Relaxed structures: P-3m1 SnS2(0001) on P-3m1 ZrS2(0001)

1 cell of SnS2(0001) on 1 of ZrS2(0001), with [2-1-10] along [11-20]; the film is strained by +0.4% and +0.4% in the plane and −0.3% along its normal. The learned potential PET-MAD placed the film on the substrate, for up to three pairs of terminations. DFT then relaxed up to 6 Å on each side of the interface, with the rest of the substrate held and the rest of the film rigid, and the same atoms of each slab alone.

The interface (16 S, 4 Sn and 4 Zr atoms), relaxed in r2SCAN+rVV10:
24
Lattice="3.6779 0 0 -1.8389 3.1851 0 0 0 57.6" pbc="T T F"
S 1.838 1.054 6.798
Zr 1.835 3.173 8.237
S 0 2.119 9.671
S 1.839 1.062 12.593
Zr 0 0 14.033
S 0 2.123 15.474
S 1.839 1.062 18.449
Zr 0 0 19.89
S 0 2.123 21.331
S 1.844 1.078 24.263
Zr 0.001 0.014 25.699
S 0.004 2.141 27.135
S 1.845 1.077 30.127
Sn 0.006 2.139 31.582
S 0.005 0.013 33.042
S 0.019 2.146 36.064
Sn 0.019 0.023 37.523
S 1.858 1.085 38.983
S 0.019 2.146 41.975
Sn 0.019 0.023 43.434
S 1.858 1.085 44.893
S 0.019 2.149 47.884
Sn 0.021 0.026 49.342
S 1.86 1.087 50.802

The strained slab of P-3m1 SnS2(0001) alone (8 S and 4 Sn atoms), relaxed in r2SCAN+rVV10:
12
Lattice="3.6779 0 0 -1.8389 3.1851 0 0 0 34.56" pbc="T T F"
S 1.859 1.077 6.933
Sn 0.021 2.14 8.391
S 0.021 0.015 9.852
S 0.019 2.146 12.889
Sn 0.019 0.023 14.348
S 1.858 1.085 15.808
S 0.019 2.146 18.799
Sn 0.019 0.023 20.259
S 1.858 1.085 21.718
S 0.019 2.149 24.709
Sn 0.021 0.026 26.167
S 1.86 1.087 27.626
